Relaxed crystal structures

NaBrF4 (I4/mcm), relaxed in PBE:
{"group": "I4/mcm", "cell": {"a": 5.914, "c": 10.593}, "sites": [["Na", "4a", 0, 0, 0.25], ["Br", "4d", 0, 0.5, 0], ["F", "16l", 0.163, 0.663, 0.1302]]}

NaHF2 (R-3m), relaxed in PBE:
{"group": "R-3m", "cell": {"a": 3.536, "c": 13.865}, "sites": [["Na", "3a", 0, 0, 0], ["H", "3b", 0, 0, 0.5], ["F", "6c", 0, 0, 0.4173]]}

NaBrF2 (R-3m), relaxed in PBE:
{"group": "R-3m", "cell": {"a": 3.858, "c": 18.011}, "sites": [["Na", "3a", 0, 0, 0], ["Br", "3b", 0, 0, 0.5], ["F", "6c", 0, 0, 0.3882]]}

NaBrF2 (I-4m2), relaxed in PBE:
{"group": "I-4m2", "cell": {"a": 4.155, "c": 11.694}, "sites": [["Na", "2a", 0, 0, 0], ["Br", "2c", 0, 0.5, 0.25], ["F", "4f", 0, 0.5, 0.0785]]}

NaClF2 (I-4m2), relaxed in PBE:
{"group": "I-4m2", "cell": {"a": 4.187, "c": 11.025}, "sites": [["Na", "2a", 0, 0, 0], ["Cl", "2c", 0, 0.5, 0.25], ["F", "4f", 0, 0.5, 0.0781]]}

Na3(BF4)I2 (Cmc21), relaxed in PBE:
{"group": "Cmc2_1", "cell": {"a": 16.205, "b": 9.184, "c": 8.4}, "sites": [["Na", "4a", 0, 0.2843, 0.408], ["Na", "8b", 0.3166, 0.3354, 0.3542], ["B", "4a", 0, 0.3387, -0.0094], ["I", "8b", 0.3281, 0.3501, -0.0148], ["F", "4a", 0, 0.2728, 0.1426], ["F", "4a", 0, 0.4917, 1.0079], ["F", "8b", 0.0711, 0.2951, 0.9057]]}

NaClF2 (R-3m), relaxed in PBE:
{"group": "R-3m", "cell": {"a": 3.798, "c": 17.344}, "sites": [["Na", "3a", 0, 0, 0], ["Cl", "3b", 0, 0, 0.5], ["F", "6c", 0, 0, 0.3904]]}

Na3(BF4)I2 (I-42m), relaxed in PBE:
{"group": "I-42m", "cell": {"a": 4.702, "c": 20.572}, "sites": [["B", "2a", 0, 0, 0], ["Na", "2b", 0, 0, 0.5], ["Na", "4e", 0, 0, 0.1712], ["I", "4e", 0, 0, 0.3277], ["F", "8i", 0.1728, 0.1728, 0.0399]]}

Na3(BF4)I2 (P-421m), relaxed in PBE:
{"group": "P-42_1m", "cell": {"a": 4.724, "c": 19.975}, "sites": [["B", "2c", 0, 0.5, 0.0826], ["Na", "2c", 0, 0.5, 0.9178], ["Na", "2c", 0, 0.5, 0.2575], ["Na", "2c", 0, 0.5, 0.5806], ["I", "2c", 0, 0.5, 0.4191], ["I", "2c", 0, 0.5, 0.7414], ["F", "4e", 0.1723, 0.6723, 0.0415], ["F", "4e", 0.6719, 0.1719, 0.8765]]}

Na3(BF4)I2 (P21), relaxed in PBE:
{"group": "P2_1", "cell": {"a": 4.715, "b": 4.729, "c": 19.98, "beta": 90.23}, "sites": [["B", "2a", 0.7675, 0.5, 0.083], ["Na", "2a", 0.7149, 0.4905, 0.917], ["Na", "2a", 0.7362, 0.5323, 0.2576], ["Na", "2a", 0.7509, 0.5244, 0.5806], ["I", "2a", 0.749, 0.5245, 0.4191], ["I", "2a", 0.7549, 0.5252, 0.7414], ["F", "2a", 0.9287, 0.6905, 0.0445], ["F", "2a", 0.58, 0.3495, 0.0402], ["F", "2a", 0.9457, 0.3101, 0.1168], ["F", "2a", 0.6054, 0.6535, 0.1304]]}
